Relaxed crystal structures

LiBiO2 (C2/c), relaxed in r2SCAN+rVV10:
{"group": "C2/c", "cell": {"a": 8.175, "b": 7.35, "c": 5.995, "beta": 139.28}, "sites": [["Li", "4e", 0, 0.6943, 0.25], ["Bi", "4e", 0, 0.1084, 0.25], ["O", "8f", 0.2088, 0.9074, 0.3076]]}

BiCuO2 (C2/c), relaxed in r2SCAN+rVV10:
{"group": "C2/c", "cell": {"a": 11.53, "b": 4.56, "c": 5.739, "beta": 115.37}, "sites": [["Cu", "4c", 0.25, 0.25, 0], ["Bi", "4e", 0, 0.2236, 0.25], ["O", "8f", 0.1137, 1.0875, 0.0264]]}

KBaBiO4 (I4mm), relaxed in r2SCAN+rVV10:
{"group": "I4mm", "cell": {"a": 4.234, "c": 13.221}, "sites": [["Bi", "2a", 0, 0, 0], ["Ba", "2a", 0, 0, 0.3451], ["K", "2a", 0, 0, 0.6431], ["O", "4b", 0, 0.5, 0.988], ["O", "2a", 0, 0, 0.1528], ["O", "2a", 0, 0, 0.8433]]}

Tl3BiO3 (Cm), relaxed in r2SCAN+rVV10:
{"group": "Cm", "cell": {"a": 9.035, "b": 7.488, "c": 4.761, "beta": 93.25}, "sites": [["Bi", "2a", 0.013, 0, 0.211], ["Tl", "2a", 0.584, 0, 0.2465], ["Tl", "4b", 0.793, 0.2632, 0.7057], ["O", "2a", 0.8049, 0, -0.0026], ["O", "4b", 0.0741, 0.2137, 0.9672]]}

TlPb2BiO4 (Cmm2), relaxed in r2SCAN+rVV10:
{"group": "Cmm2", "cell": {"a": 7.6, "b": 8.445, "c": 4.955}, "sites": [["Tl", "2a", 0, 0, 0], ["Pb", "4c", 0.25, 0.25, 0.4772], ["Bi", "2b", 0, 0.5, 0.9168], ["O", "4d", 0.2623, 0, 0.6875], ["O", "4e", 0, 0.2593, 0.7379]]}

TlBiO2 (P2/c), relaxed in r2SCAN:
{"group": "P2/c", "cell": {"a": 5.871, "b": 5.212, "c": 5.667, "beta": 98.4}, "sites": [["Bi", "2e", 0, 0.1901, 0.25], ["Tl", "2f", 0.5, 0.2717, 0.75], ["O", "4g", 0.2238, 0.9601, 0.4911]]}

TlBiO2 (I-4), relaxed in r2SCAN+rVV10:
{"group": "I-4", "cell": {"a": 10.159, "c": 7.104}, "sites": [["Bi", "8g", 0.2062, 0.8982, 0.095], ["Tl", "8g", 0.3124, 0.9551, 0.5755], ["O", "8g", 0.1387, 0.0886, 0.1406], ["O", "8g", 0.3536, 0.9595, 0.9142]]}

TlBiO2 (I-4m2), relaxed in r2SCAN+rVV10:
{"group": "I-4m2", "cell": {"a": 8.06, "c": 9.955}, "sites": [["Tl", "8i", 0.2324, 0, 0.1401], ["Bi", "8i", 0.2529, 0, 0.6071], ["O", "2a", 0, 0, 0], ["O", "2b", 0, 0, 0.5], ["O", "4f", 0, 0.5, 0.0258], ["O", "8g", 0.271, 0.271, 0]]}
